Relaxed surfaces of InSiS3 (P-31m)

Miller indices refer to the conventional cell with roughly a = 6.3 Å, c = 7.2 Å. A slab's termination, or an adsorbate's site, needn't be the most stable one. Unless it was free, the lattice is the bulk crystal's, which may come from another functional.

A (0001) slab with H added as an adsorbate (1 H, 2 In, 6 S and 2 Si atoms), relaxed in RPBE with the first 6 atoms held:
11
Lattice="6.2186 0 0 -3.1093 5.3855 0 0 0 17.7927" pbc="T T F"
S 4.152 0 5.916
S 1.033 1.79 5.916
S -2.076 3.596 5.916
Si 0 0 6.505
In 3.109 1.795 7.646
In 0 3.59 7.646
Si 6.083 0.003 8.88
S 4.999 1.771 9.44
S 1.962 3.566 9.406
S 1.66 0.072 10.13
H 1.139 0.925 11.059

A (0001) slab with H added as an adsorbate (1 H, 2 In, 6 S and 2 Si atoms, net moment 1 μB), relaxed in RPBE with the first 6 atoms held:
11
Lattice="6.2186 0 0 -3.1093 5.3855 0 0 0 17.7927" pbc="T T F"
S 4.152 0 5.916
S 1.033 1.79 5.916
S -2.076 3.596 5.916
Si 0 0 6.505
In 3.109 1.795 7.646
In 0 3.59 7.646
S 2.139 0 9.32
S -1.069 1.851 9.319
S 2.041 3.537 9.318
Si 0.002 0.001 9.655
H 0 0 11.152

A (0001) slab (2 In, 6 S and 2 Si atoms), relaxed in RPBE with the first 6 atoms held:
10
Lattice="6.2186 0 0 -3.1093 5.3855 0 0 0 17.7927" pbc="T T F"
S 4.152 0 5.916
S 1.033 1.79 5.916
S -2.076 3.596 5.916
Si 0 0 6.505
In 3.109 1.795 7.646
In 0 3.59 7.646
Si -3.103 5.383 8.788
S -1.026 1.786 9.378
S 2.084 3.594 9.379
S -1.034 5.383 9.374
